Relaxed structures from a DFT study of these cases:
- W(CO)6 adsorbed on amorphous Si3N4 with 4.3 NH2 and 4.3 NH per nm²
- the reaction W(CO)6 → WC6O6* (in which the surface's Si-N bond parts) on amorphous Si3N4 with 4.3 NH2 and 4.3 NH per nm²
- the reaction W(CO)6 → W(CO)5* + CO on amorphous Si3N4 with 4.3 NH2 and 4.3 NH per nm²

They can include metastable forms and reference structures, such as a clean host or a free molecule. Learned potentials proposed many of the starting structures, and made any amorphous part.

A slab (C6H28N46O6Si31W), relaxed in r2SCAN+rVV10 with the first 39 atoms held:
118
Lattice="10.7284 0 0 0.5929 10.8538 0 0 0 30" pbc="T T F"
H 2.188 4.547 6
H 5.754 2.33 6.18
H 10.494 4.26 6.169
H 3.997 7.335 6.398
H 6.981 8.052 6.418
H 3.483 2.948 6.589
H 6.258 10.457 6.727
H 5.228 4.858 6.786
Si 1.007 4.578 6.898
H 1.956 8.568 7.009
H 10.335 1.802 7.178
N 3.734 6.919 7.282
Si 5.192 1.868 7.478
N 3.711 2.662 7.536
N 8.811 6.255 7.483
H 2.967 10.382 7.474
N 5.474 0.144 7.553
H 8.732 0.884 7.606
H 11.187 8.916 7.608
N 0.959 6.191 7.706
Si 7.428 7.49 7.714
N 8.138 0.096 7.828
Si 4.791 5.75 7.882
Si 2.231 7.385 7.867
N 10.335 8.554 8.019
N 1.193 3.546 8.276
Si 10.277 6.88 8.401
N 3.258 10.443 8.433
Si 10.619 2.415 8.501
N 6.178 6.616 8.522
Si 6.696 0.455 8.708
N 6.376 2.136 8.84
Si 2.89 3.427 8.774
Si 9.291 9.658 8.783
Si 8.696 4.95 8.914
N 7.897 8.588 8.904
N 9.094 3.269 8.985
N 3.942 4.813 9.137
N 2.371 7.853 9.543
Si 2.253 0.797 9.613
N 0.533 1.141 9.567
Si 3.471 9.263 9.64
Si 7.493 3.032 9.842
N 9.796 5.968 9.787
N 7.274 4.749 9.896
N 3.072 2.264 10
N 4.973 8.642 9.993
Si 6.622 8.93 10.007
Si 6.406 6.202 10.218
N 7.1 10.532 10.34
N 9.649 10.513 10.304
Si 3.915 5.082 10.822
N 3.394 10.565 10.813
Si 10.52 0.264 10.902
Si 1.999 7.075 11.108
N 6.937 7.64 11.146
N 4.996 6.273 11.227
N 2.301 5.343 11.28
Si 10.058 5.75 11.448
N 7.775 2.462 11.463
Si 8.431 10.292 11.487
Si 3.635 2.437 11.63
N 4.627 3.778 11.615
Si 4.781 7.947 11.631
N 0.957 9.681 11.625
N 0.412 7.049 11.746
N 10.535 4.11 11.806
N 3.077 8.017 12.142
N 4.717 1.245 12.233
N 10.445 1.352 12.275
Si 9.426 2.791 12.269
N 8.963 8.818 12.317
Si 4.323 10.699 12.28
Si 1.457 4.261 12.4
Si 10.639 8.551 12.414
Si 6.43 1.74 12.525
H 5.046 4.051 12.495
N 8.752 6.034 12.511
N 2.203 2.682 12.59
Si 7.897 7.484 12.559
N 5.225 9.286 12.699
H 6.191 9.583 12.815
N 7.263 0.276 12.853
Si 2.131 9.349 12.857
H 8.525 5.273 13.145
Si 1.234 1.391 13.24
N 2.91 10.825 13.338
H 7.61 0.015 13.763
N 6.241 2.74 13.899
N 8.998 3.289 13.876
N 0.845 8.776 13.878
N 1.483 4.99 13.962
H 1.829 5.935 14.036
N 6.965 7.391 13.992
H 6.83 3.541 14.068
H 6.223 8.037 14.209
H 5.338 2.798 14.341
H 9.828 3.592 14.378
H 8.506 2.621 14.455
H 0.939 8.072 14.596
H 1.789 4.421 14.736
N 0.708 1.809 14.827
H 7.419 7.037 14.821
H 10.602 1.323 15.129
O 3.651 8.098 15.394
H 1.414 1.716 15.544
O 3.764 1.903 15.753
O 7.985 10.096 15.867
C 4.214 8.854 16.037
C 4.045 0.933 16.291
C 6.955 10.079 16.365
W 5.162 10.121 17.352
C 5.722 8.481 18.445
C 3.403 10.248 18.395
C 5.438 0.466 18.761
O 2.427 10.334 18.981
O 6.042 7.57 19.056
O 5.917 1.127 19.561

A slab (C6H28N46O6Si31W), relaxed in r2SCAN+rVV10 with the first 39 atoms held:
118
Lattice="10.7284 0 0 0.5929 10.8538 0 0 0 30" pbc="T T F"
H 2.188 4.547 6
H 5.754 2.33 6.18
H 10.494 4.26 6.169
H 3.997 7.335 6.398
H 6.981 8.052 6.418
H 3.483 2.948 6.589
H 6.258 10.457 6.727
H 5.228 4.858 6.786
Si 1.007 4.578 6.898
H 1.956 8.568 7.009
H 10.335 1.802 7.178
N 3.734 6.919 7.282
Si 5.192 1.868 7.478
N 3.711 2.662 7.536
N 8.811 6.255 7.483
H 2.967 10.382 7.474
N 5.474 0.144 7.553
H 8.732 0.884 7.606
H 11.187 8.916 7.608
N 0.959 6.191 7.706
Si 7.428 7.49 7.714
N 8.138 0.096 7.828
Si 4.791 5.75 7.882
Si 2.231 7.385 7.867
N 10.335 8.554 8.019
N 1.193 3.546 8.276
Si 10.277 6.88 8.401
N 3.258 10.443 8.433
Si 10.619 2.415 8.501
N 6.178 6.616 8.522
Si 6.696 0.455 8.708
N 6.376 2.136 8.84
Si 2.89 3.427 8.774
Si 9.291 9.658 8.783
Si 8.696 4.95 8.914
N 7.897 8.588 8.904
N 9.094 3.269 8.985
N 3.942 4.813 9.137
N 2.371 7.853 9.543
Si 2.235 0.799 9.613
N 0.52 1.114 9.584
Si 3.471 9.265 9.633
Si 7.501 3.029 9.837
N 9.793 5.981 9.789
N 7.27 4.738 9.881
N 3.062 2.261 10
N 4.983 8.684 10.016
Si 6.644 8.919 10.024
Si 6.4 6.182 10.204
N 7.122 10.535 10.327
N 9.709 10.449 10.352
Si 3.892 5.099 10.823
N 3.35 10.551 10.818
Si 10.545 0.251 11.001
Si 1.966 7.084 11.117
N 6.966 7.583 11.087
N 4.983 6.286 11.209
N 2.276 5.362 11.292
Si 10.021 5.765 11.448
N 7.812 2.468 11.452
Si 8.415 10.343 11.497
Si 3.649 2.467 11.623
N 4.626 3.809 11.595
Si 4.751 7.942 11.607
N 10.516 4.148 11.811
N 11.102 7.091 11.77
N 0.874 9.703 12.03
N 3.063 8.015 12.104
N 4.772 1.281 12.174
Si 4.404 10.733 12.221
N 10.525 1.412 12.279
Si 9.458 2.796 12.285
N 8.827 8.849 12.299
Si 1.431 4.266 12.416
Si 6.475 1.794 12.532
H 5.084 4.031 12.475
N 8.688 6.032 12.492
Si 7.821 7.489 12.549
Si 10.473 8.515 12.49
N 2.236 2.728 12.607
N 5.283 9.289 12.617
N 7.416 0.413 12.885
Si 2.292 9.357 12.929
H 8.588 5.346 13.232
N 2.441 0.023 13.311
Si 1.311 1.401 13.289
H 5.263 9.108 13.615
H 7.889 10.706 13.717
N 6.204 2.898 13.807
N 9.075 3.231 13.92
N 1.3 4.859 14.026
N 7.02 7.449 14.061
H 6.992 3.394 14.2
H 0.919 5.785 14.179
N 10.523 8.286 14.255
H 9.817 3.773 14.357
O 1.962 8.689 14.441
H 8.791 2.482 14.54
H 5.467 2.716 14.47
H 2.091 4.718 14.64
H 6.996 6.602 14.607
H 6.848 8.256 14.636
H 9.651 8.063 14.719
N 0.836 1.466 14.916
C 0.849 8.337 15.067
H 0.234 2.181 15.286
H 1.51 1.158 15.602
O 9.526 5.539 16.458
O 3.285 5.969 16.612
C 10.266 6.363 16.782
C 2.401 6.658 16.871
W 0.809 7.882 17.206
O 9.019 9.824 17.235
C 9.934 9.129 17.291
C 2.061 9.481 17.407
O 2.753 10.397 17.448
C 0.779 7.508 19.204
O 0.758 7.307 20.334

A slab (C6H28N46O6Si31W), relaxed in r2SCAN+rVV10 with the first 39 atoms held:
118
Lattice="10.7284 0 0 0.5929 10.8538 0 0 0 30" pbc="T T F"
H 2.188 4.547 6
H 5.754 2.33 6.18
H 10.494 4.26 6.169
H 3.997 7.335 6.398
H 6.981 8.052 6.418
H 3.483 2.948 6.589
H 6.258 10.457 6.727
H 5.228 4.858 6.786
Si 1.007 4.578 6.898
H 1.956 8.568 7.009
H 10.335 1.802 7.178
N 3.734 6.919 7.282
Si 5.192 1.868 7.478
N 3.711 2.662 7.536
N 8.811 6.255 7.483
H 2.967 10.382 7.474
N 5.474 0.144 7.553
H 8.732 0.884 7.606
H 11.187 8.916 7.608
N 0.959 6.191 7.706
Si 7.428 7.49 7.714
N 8.138 0.096 7.828
Si 4.791 5.75 7.882
Si 2.231 7.385 7.867
N 10.335 8.554 8.019
N 1.193 3.546 8.276
Si 10.277 6.88 8.401
N 3.258 10.443 8.433
Si 10.619 2.415 8.501
N 6.178 6.616 8.522
Si 6.696 0.455 8.708
N 6.376 2.136 8.84
Si 2.89 3.427 8.774
Si 9.291 9.658 8.783
Si 8.696 4.95 8.914
N 7.897 8.588 8.904
N 9.094 3.269 8.985
N 3.942 4.813 9.137
N 2.371 7.853 9.543
Si 2.262 0.794 9.617
N 0.54 1.14 9.564
Si 3.485 9.26 9.63
Si 7.497 3.029 9.837
N 9.801 5.955 9.784
N 7.273 4.741 9.891
N 3.079 2.259 9.993
N 4.98 8.626 9.999
Si 6.638 8.92 10.037
Si 6.424 6.2 10.217
N 7.102 10.532 10.345
N 9.645 10.525 10.313
Si 3.921 5.094 10.824
N 3.426 10.558 10.811
Si 10.523 0.274 10.898
Si 1.962 7.07 11.095
N 7.027 7.597 11.106
N 5.014 6.281 11.249
N 2.3 5.35 11.284
Si 10.041 5.745 11.448
N 7.788 2.459 11.457
Si 8.426 10.345 11.51
Si 3.652 2.445 11.618
N 4.631 3.788 11.596
Si 4.706 7.941 11.615
N 0.964 9.695 11.617
N 11.102 7.069 11.719
N 10.527 4.111 11.829
N 3.034 7.993 12.135
N 4.739 1.266 12.24
N 10.474 1.356 12.275
Si 9.432 2.776 12.278
Si 4.375 10.704 12.27
Si 1.456 4.263 12.394
Si 10.641 8.574 12.41
N 8.964 8.871 12.367
Si 6.446 1.779 12.539
H 5.093 4.002 12.476
N 8.722 6.024 12.502
Si 7.931 7.516 12.538
N 2.219 2.691 12.571
N 5.243 9.269 12.609
Si 2.141 9.359 12.837
N 7.378 0.391 12.9
Si 1.267 1.4 13.224
H 8.62 5.352 13.254
N 2.936 10.825 13.325
H 5.847 9.138 13.413
H 7.85 10.675 13.725
N 6.196 2.909 13.802
N 9.012 3.207 13.913
N 1.457 5.037 13.941
N 0.868 8.766 13.871
H 2.134 5.779 14.045
N 7.072 7.66 14.051
H 6.969 3.457 14.151
H 6.445 6.891 14.264
H 8.621 2.435 14.442
H 9.848 3.503 14.407
H 5.479 2.72 14.483
H 0.979 7.988 14.508
H 1.496 4.416 14.739
N 0.8 1.855 14.829
H 7.708 7.769 14.833
O 4.036 6.756 14.942
H 10.768 1.302 15.206
O 4.955 0.335 15.383
H 1.572 1.791 15.483
C 4.091 7.581 15.734
C 5.053 10.372 16.012
O 1.326 10.112 16.874
C 2.377 9.68 16.972
W 4.278 8.939 17.251
C 6.179 8.249 17.516
O 7.253 7.869 17.634
C 3.556 7.525 18.543
C 4.52 10.211 18.836
O 3.164 6.735 19.271
O 4.069 0.056 19.729

A slab (C6H28N46O6Si31W), relaxed in r2SCAN+rVV10 with the first 39 atoms held:
118
Lattice="10.7284 0 0 0.5929 10.8538 0 0 0 30" pbc="T T F"
H 2.188 4.547 6
H 5.754 2.33 6.18
H 10.494 4.26 6.169
H 3.997 7.335 6.398
H 6.981 8.052 6.418
H 3.483 2.948 6.589
H 6.258 10.457 6.727
H 5.228 4.858 6.786
Si 1.007 4.578 6.898
H 1.956 8.568 7.009
H 10.335 1.802 7.178
N 3.734 6.919 7.282
Si 5.192 1.868 7.478
N 3.711 2.662 7.536
N 8.811 6.255 7.483
H 2.967 10.382 7.474
N 5.474 0.144 7.553
H 8.732 0.884 7.606
H 11.187 8.916 7.608
N 0.959 6.191 7.706
Si 7.428 7.49 7.714
N 8.138 0.096 7.828
Si 4.791 5.75 7.882
Si 2.231 7.385 7.867
N 10.335 8.554 8.019
N 1.193 3.546 8.276
Si 10.277 6.88 8.401
N 3.258 10.443 8.433
Si 10.619 2.415 8.501
N 6.178 6.616 8.522
Si 6.696 0.455 8.708
N 6.376 2.136 8.84
Si 2.89 3.427 8.774
Si 9.291 9.658 8.783
Si 8.696 4.95 8.914
N 7.897 8.588 8.904
N 9.094 3.269 8.985
N 3.942 4.813 9.137
N 2.371 7.853 9.543
Si 2.232 0.797 9.613
N 0.516 1.115 9.592
Si 3.472 9.264 9.631
Si 7.5 3.03 9.836
N 9.8 5.974 9.79
N 7.268 4.738 9.878
N 3.064 2.257 9.994
N 4.982 8.681 10.016
Si 6.645 8.916 10.026
Si 6.403 6.183 10.205
N 7.121 10.533 10.328
N 9.705 10.441 10.356
Si 3.889 5.108 10.82
N 3.346 10.548 10.818
Si 10.537 0.249 11.006
Si 1.959 7.09 11.113
N 6.981 7.579 11.083
N 4.986 6.29 11.214
N 2.269 5.372 11.27
N 7.808 2.471 11.452
Si 10.027 5.759 11.453
Si 8.41 10.341 11.503
Si 3.648 2.467 11.615
N 4.617 3.815 11.592
Si 4.741 7.945 11.608
N 10.532 4.145 11.837
N 11.099 7.093 11.773
N 0.868 9.706 12.042
N 3.056 8.02 12.104
N 4.771 1.282 12.165
Si 4.402 10.736 12.218
N 10.505 1.407 12.29
Si 9.452 2.807 12.288
N 8.824 8.853 12.324
Si 1.467 4.284 12.424
Si 6.467 1.799 12.528
H 5.055 4.042 12.48
N 8.683 6.021 12.483
Si 10.471 8.512 12.504
N 2.233 2.719 12.589
Si 7.825 7.483 12.551
N 5.281 9.293 12.607
N 7.408 0.418 12.888
Si 2.293 9.366 12.93
N 2.437 0.037 13.309
Si 1.303 1.415 13.266
H 8.622 5.362 13.253
H 5.317 9.115 13.604
H 7.853 10.702 13.709
N 6.181 2.887 13.81
N 9.023 3.247 13.911
N 1.582 4.96 13.985
N 7.045 7.459 14.072
H 6.916 3.465 14.187
H 1.229 5.875 14.218
N 10.538 8.267 14.268
H 5.393 2.761 14.424
H 9.791 3.669 14.423
O 1.97 8.715 14.449
H 8.608 2.527 14.489
H 6.787 6.603 14.536
H 9.676 8 14.731
H 6.924 8.255 14.673
H 1.572 4.338 14.781
N 0.818 1.697 14.877
H 10.58 1.572 15.131
C 0.869 8.321 15.074
H 1.421 1.36 15.614
O 10.067 5.152 16.479
O 3.711 6.475 16.613
C 10.644 6.105 16.78
C 2.695 6.949 16.86
W 0.885 7.833 17.206
O 8.765 9.235 17.243
C 9.803 8.736 17.303
C 1.826 9.628 17.439
O 2.349 10.649 17.493
C 0.935 7.411 19.194
O 0.963 7.173 20.317

A slab (C6H28N46O6Si31W), relaxed in r2SCAN+rVV10 with the first 39 atoms held:
118
Lattice="10.7284 0 0 0.5929 10.8538 0 0 0 30" pbc="T T F"
H 2.188 4.547 6
H 5.754 2.33 6.18
H 10.494 4.26 6.169
H 3.997 7.335 6.398
H 6.981 8.052 6.418
H 3.483 2.948 6.589
H 6.258 10.457 6.727
H 5.228 4.858 6.786
Si 1.007 4.578 6.898
H 1.956 8.568 7.009
H 10.335 1.802 7.178
N 3.734 6.919 7.282
Si 5.192 1.868 7.478
N 3.711 2.662 7.536
N 8.811 6.255 7.483
H 2.967 10.382 7.474
N 5.474 0.144 7.553
H 8.732 0.884 7.606
H 11.187 8.916 7.608
N 0.959 6.191 7.706
Si 7.428 7.49 7.714
N 8.138 0.096 7.828
Si 4.791 5.75 7.882
Si 2.231 7.385 7.867
N 10.335 8.554 8.019
N 1.193 3.546 8.276
Si 10.277 6.88 8.401
N 3.258 10.443 8.433
Si 10.619 2.415 8.501
N 6.178 6.616 8.522
Si 6.696 0.455 8.708
N 6.376 2.136 8.84
Si 2.89 3.427 8.774
Si 9.291 9.658 8.783
Si 8.696 4.95 8.914
N 7.897 8.588 8.904
N 9.094 3.269 8.985
N 3.942 4.813 9.137
N 2.371 7.853 9.543
Si 2.263 0.795 9.616
N 0.542 1.139 9.56
Si 3.486 9.261 9.63
Si 7.495 3.03 9.838
N 9.801 5.963 9.786
N 7.275 4.741 9.892
N 3.076 2.263 10
N 4.981 8.629 10.002
Si 6.64 8.918 10.041
Si 6.425 6.201 10.214
N 7.104 10.532 10.343
N 9.648 10.526 10.311
Si 3.922 5.095 10.822
N 3.429 10.56 10.808
Si 10.528 0.27 10.896
Si 1.968 7.068 11.106
N 7.034 7.591 11.104
N 5.011 6.286 11.233
N 2.302 5.345 11.289
Si 10.037 5.742 11.445
N 7.785 2.459 11.458
Si 8.428 10.341 11.505
Si 3.657 2.449 11.623
N 4.646 3.788 11.59
Si 4.706 7.943 11.617
N 0.97 9.682 11.602
N 10.526 4.108 11.813
N 11.112 7.05 11.762
N 3.038 7.995 12.144
N 4.741 1.266 12.239
N 10.484 1.358 12.269
Si 9.431 2.773 12.271
Si 4.379 10.704 12.265
Si 1.456 4.258 12.395
Si 10.642 8.579 12.415
N 8.967 8.866 12.359
Si 6.449 1.769 12.544
H 5.08 4.042 12.469
N 8.725 6.021 12.51
Si 7.93 7.514 12.542
N 2.233 2.703 12.594
N 5.262 9.275 12.594
Si 2.145 9.37 12.837
N 7.388 0.386 12.894
Si 1.271 1.4 13.231
H 8.595 5.323 13.235
N 2.944 10.834 13.316
H 5.772 9.121 13.457
H 7.866 10.676 13.724
N 6.197 2.803 13.882
N 8.994 3.215 13.897
N 0.857 8.82 13.87
N 1.506 4.956 13.982
H 1.013 5.835 14.079
N 7.089 7.672 14.057
H 6.845 3.518 14.172
O 4.616 5.62 14.191
H 5.302 2.824 14.34
H 6.525 6.88 14.338
H 8.504 2.487 14.406
H 9.835 3.421 14.426
H 0.947 8.155 14.623
H 1.204 4.311 14.706
N 0.777 1.832 14.834
H 7.704 7.919 14.822
H 10.713 1.293 15.164
C 4.247 5.762 15.263
H 1.522 1.726 15.513
O 0.785 6.806 16.569
C 1.868 6.52 16.808
O 4.661 9.063 16.978
C 4.353 7.97 17.091
W 3.795 5.999 17.243
O 2.866 2.949 17.274
C 3.207 4.042 17.285
C 5.725 5.457 17.663
O 6.805 5.151 17.882
C 3.428 6.197 19.249
O 3.232 6.295 20.371

A slab (C6H28N46O6Si31W), relaxed in r2SCAN+rVV10 with the first 39 atoms held:
118
Lattice="10.7284 0 0 0.5929 10.8538 0 0 0 30" pbc="T T F"
H 2.188 4.547 6
H 5.754 2.33 6.18
H 10.494 4.26 6.169
H 3.997 7.335 6.398
H 6.981 8.052 6.418
H 3.483 2.948 6.589
H 6.258 10.457 6.727
H 5.228 4.858 6.786
Si 1.007 4.578 6.898
H 1.956 8.568 7.009
H 10.335 1.802 7.178
N 3.734 6.919 7.282
Si 5.192 1.868 7.478
N 3.711 2.662 7.536
N 8.811 6.255 7.483
H 2.967 10.382 7.474
N 5.474 0.144 7.553
H 8.732 0.884 7.606
H 11.187 8.916 7.608
N 0.959 6.191 7.706
Si 7.428 7.49 7.714
N 8.138 0.096 7.828
Si 4.791 5.75 7.882
Si 2.231 7.385 7.867
N 10.335 8.554 8.019
N 1.193 3.546 8.276
Si 10.277 6.88 8.401
N 3.258 10.443 8.433
Si 10.619 2.415 8.501
N 6.178 6.616 8.522
Si 6.696 0.455 8.708
N 6.376 2.136 8.84
Si 2.89 3.427 8.774
Si 9.291 9.658 8.783
Si 8.696 4.95 8.914
N 7.897 8.588 8.904
N 9.094 3.269 8.985
N 3.942 4.813 9.137
N 2.371 7.853 9.543
Si 2.263 0.795 9.617
N 0.542 1.139 9.56
Si 3.487 9.26 9.629
Si 7.495 3.03 9.839
N 9.801 5.964 9.785
N 7.275 4.741 9.892
N 3.075 2.264 10.001
N 4.982 8.627 10.002
Si 6.639 8.918 10.04
Si 6.424 6.2 10.215
N 7.103 10.531 10.343
N 9.646 10.527 10.311
Si 3.921 5.094 10.822
N 3.431 10.558 10.807
Si 10.526 0.272 10.895
Si 1.969 7.068 11.106
N 7.034 7.591 11.104
N 5.012 6.284 11.24
N 2.301 5.345 11.287
Si 10.038 5.742 11.444
N 7.785 2.46 11.458
Si 8.427 10.34 11.505
Si 3.656 2.449 11.624
N 4.647 3.788 11.591
Si 4.707 7.943 11.618
N 0.968 9.683 11.6
N 10.527 4.109 11.81
N 11.112 7.051 11.761
N 3.038 7.995 12.144
N 4.741 1.266 12.238
N 10.484 1.36 12.269
Si 9.431 2.776 12.271
Si 4.379 10.705 12.264
Si 1.455 4.26 12.398
Si 10.642 8.579 12.413
N 8.966 8.865 12.36
Si 6.449 1.769 12.545
H 5.071 4.047 12.472
N 8.727 6.021 12.509
Si 7.931 7.513 12.541
N 2.232 2.706 12.596
N 5.261 9.275 12.596
Si 2.145 9.372 12.832
N 7.387 0.386 12.893
Si 1.271 1.401 13.229
H 8.599 5.322 13.234
N 2.941 10.837 13.31
H 5.772 9.123 13.458
H 7.872 10.68 13.726
N 6.205 2.794 13.89
N 8.998 3.223 13.895
N 0.859 8.819 13.869
N 1.499 4.961 13.982
H 6.838 3.533 14.149
H 0.979 5.822 14.091
N 7.084 7.659 14.058
H 5.297 2.847 14.32
O 4.607 5.514 14.272
H 6.54 6.849 14.326
H 8.501 2.507 14.413
H 9.838 3.438 14.423
H 0.955 8.136 14.603
H 1.245 4.31 14.717
N 0.782 1.821 14.838
H 7.705 7.89 14.825
H 10.706 1.295 15.159
C 4.262 5.95 15.27
H 1.527 1.678 15.511
O 4.307 9.688 16.069
C 4.121 8.622 16.431
O 0.72 6.781 16.575
C 1.85 6.763 16.759
W 3.86 6.704 17.129
C 5.868 6.62 17.506
O 6.994 6.573 17.703
C 3.636 4.791 17.813
O 3.51 3.715 18.182
C 3.547 7.433 19.018
O 3.383 7.834 20.075

A slab (H28N46Si31), relaxed in r2SCAN+rVV10 with the first 39 atoms held:
105
Lattice="10.7284 0 0 0.5929 10.8538 0 0 0 30" pbc="T T F"
H 2.188 4.547 6
H 5.754 2.33 6.18
H 10.494 4.26 6.169
H 3.997 7.335 6.398
H 6.981 8.052 6.418
H 3.483 2.948 6.589
H 6.258 10.457 6.727
H 5.228 4.858 6.786
Si 1.007 4.578 6.898
H 1.956 8.568 7.009
H 10.335 1.802 7.178
N 3.734 6.919 7.282
Si 5.192 1.868 7.478
N 3.711 2.662 7.536
N 8.811 6.255 7.483
H 2.967 10.382 7.474
N 5.474 0.144 7.553
H 8.732 0.884 7.606
H 11.187 8.916 7.608
N 0.959 6.191 7.706
Si 7.428 7.49 7.714
N 8.138 0.096 7.828
Si 4.791 5.75 7.882
Si 2.231 7.385 7.867
N 10.335 8.554 8.019
N 1.193 3.546 8.276
Si 10.277 6.88 8.401
N 3.258 10.443 8.433
Si 10.619 2.415 8.501
N 6.178 6.616 8.522
Si 6.696 0.455 8.708
N 6.376 2.136 8.84
Si 2.89 3.427 8.774
Si 9.291 9.658 8.783
Si 8.696 4.95 8.914
N 7.897 8.588 8.904
N 9.094 3.269 8.985
N 3.942 4.813 9.137
N 2.371 7.853 9.543
Si 2.254 0.796 9.613
N 0.534 1.143 9.568
Si 3.473 9.262 9.638
Si 7.493 3.032 9.843
N 9.795 5.968 9.787
N 7.275 4.748 9.897
N 3.073 2.263 9.997
N 4.974 8.639 9.991
Si 6.623 8.93 10.008
Si 6.407 6.202 10.218
N 7.101 10.532 10.34
N 9.649 10.517 10.304
Si 3.917 5.082 10.822
N 3.397 10.563 10.811
Si 10.521 0.266 10.902
Si 1.999 7.075 11.108
N 6.939 7.64 11.146
N 4.996 6.273 11.228
N 2.303 5.344 11.282
Si 10.056 5.75 11.448
N 7.773 2.462 11.466
Si 8.432 10.293 11.488
Si 3.638 2.436 11.625
N 4.631 3.777 11.61
Si 4.782 7.947 11.631
N 0.958 9.681 11.621
N 0.411 7.049 11.744
N 10.533 4.109 11.803
N 3.077 8.016 12.145
N 4.718 1.245 12.23
N 10.447 1.353 12.278
Si 9.426 2.79 12.27
N 8.965 8.819 12.315
Si 4.325 10.699 12.279
Si 1.456 4.26 12.396
Si 10.64 8.552 12.41
Si 6.428 1.74 12.527
H 5.049 4.045 12.492
N 8.751 6.036 12.512
N 2.206 2.684 12.583
Si 7.897 7.487 12.561
N 5.223 9.284 12.694
H 6.187 9.576 12.83
N 7.267 0.278 12.858
Si 2.132 9.353 12.854
H 8.527 5.276 13.148
Si 1.24 1.393 13.236
N 2.909 10.829 13.329
H 8.175 10.851 13.772
N 6.233 2.743 13.897
N 9.004 3.284 13.879
N 0.846 8.78 13.875
N 1.471 4.991 13.956
H 1.824 5.931 14.043
N 6.976 7.406 14
H 6.816 3.542 14.085
H 6.24 8.051 14.237
H 5.345 2.76 14.372
H 9.829 3.595 14.383
H 8.505 2.621 14.458
H 0.934 8.08 14.597
H 1.712 4.417 14.749
N 0.754 1.814 14.839
H 7.427 7.029 14.82
H 10.633 1.358 15.145
H 1.472 1.624 15.528

A slab (C5H28N46O5Si31W), relaxed in r2SCAN+rVV10 with the first 39 atoms held:
116
Lattice="10.7284 0 0 0.5929 10.8538 0 0 0 30" pbc="T T F"
H 2.188 4.547 6
H 5.754 2.33 6.18
H 10.494 4.261 6.169
H 3.997 7.335 6.398
H 6.981 8.052 6.417
H 3.483 2.948 6.589
H 6.258 10.457 6.727
H 5.228 4.859 6.786
Si 1.007 4.577 6.898
H 1.956 8.568 7.009
H 10.335 1.802 7.178
N 3.734 6.919 7.282
Si 5.192 1.868 7.478
N 3.711 2.662 7.536
N 8.811 6.255 7.483
H 2.967 10.382 7.474
N 5.474 0.144 7.553
H 8.732 0.884 7.606
H 11.187 8.916 7.608
N 0.959 6.191 7.706
Si 7.428 7.49 7.714
N 8.138 0.096 7.828
Si 4.791 5.75 7.882
Si 2.231 7.385 7.867
N 10.335 8.554 8.019
N 1.193 3.546 8.275
Si 10.277 6.88 8.401
N 3.258 10.443 8.433
Si 10.619 2.415 8.501
N 6.178 6.616 8.522
Si 6.697 0.455 8.707
N 6.376 2.136 8.839
Si 2.889 3.427 8.774
Si 9.291 9.658 8.783
Si 8.696 4.95 8.914
N 7.897 8.588 8.904
N 9.094 3.269 8.985
N 3.942 4.813 9.137
N 2.371 7.853 9.543
Si 2.262 0.794 9.615
N 0.539 1.138 9.563
Si 3.488 9.259 9.628
Si 7.5 3.027 9.839
N 9.802 5.963 9.783
N 7.276 4.739 9.895
N 3.074 2.262 9.997
N 4.981 8.627 10.002
Si 6.642 8.915 10.043
Si 6.426 6.2 10.216
N 7.102 10.53 10.345
N 9.643 10.525 10.32
Si 3.924 5.097 10.825
N 3.43 10.56 10.804
Si 10.529 0.261 10.898
Si 1.961 7.068 11.108
N 7.044 7.585 11.096
N 5.013 6.286 11.247
N 2.302 5.343 11.295
Si 10.026 5.748 11.441
N 7.804 2.454 11.458
Si 8.421 10.341 11.516
Si 3.673 2.453 11.611
N 4.651 3.794 11.585
Si 4.703 7.944 11.617
N 0.963 9.669 11.599
N 10.514 4.111 11.802
N 11.103 7.051 11.763
N 3.035 7.99 12.145
N 4.75 1.271 12.23
N 10.511 1.353 12.281
Si 9.444 2.763 12.276
Si 4.393 10.705 12.251
Si 1.432 4.248 12.377
Si 10.629 8.577 12.428
N 8.951 8.863 12.379
Si 6.459 1.778 12.549
H 5.116 4.004 12.466
N 8.725 6.024 12.513
N 2.246 2.716 12.584
Si 7.91 7.509 12.555
N 5.272 9.278 12.579
Si 2.141 9.36 12.83
N 7.395 0.396 12.908
Si 1.321 1.393 13.21
H 8.532 5.308 13.201
N 2.942 10.824 13.296
H 5.692 9.116 13.487
H 7.815 10.675 13.721
N 6.204 2.912 13.801
N 9.052 3.215 13.908
N 0.855 8.832 13.872
N 1.277 4.826 14.014
N 7.027 7.611 14.036
H 0.777 5.705 14.096
H 6.977 3.447 14.166
H 6.473 6.817 14.331
H 9.792 3.741 14.358
H 8.708 2.495 14.529
H 5.468 2.753 14.47
H 2.15 4.921 14.521
H 0.948 8.22 14.669
H 7.521 7.988 14.833
N 0.96 1.798 14.901
H 0.768 2.801 14.938
H 0.114 1.323 15.205
O 4.984 0.044 15.267
C 4.046 0.586 15.672
O 3.901 4.279 15.903
C 3.372 3.288 16.177
W 2.528 1.511 16.629
C 2.328 10.5 16.921
O 1.934 9.432 17.058
C 1.165 2.404 17.871
C 3.675 1.349 18.224
O 0.477 2.9 18.643
O 4.343 1.262 19.161
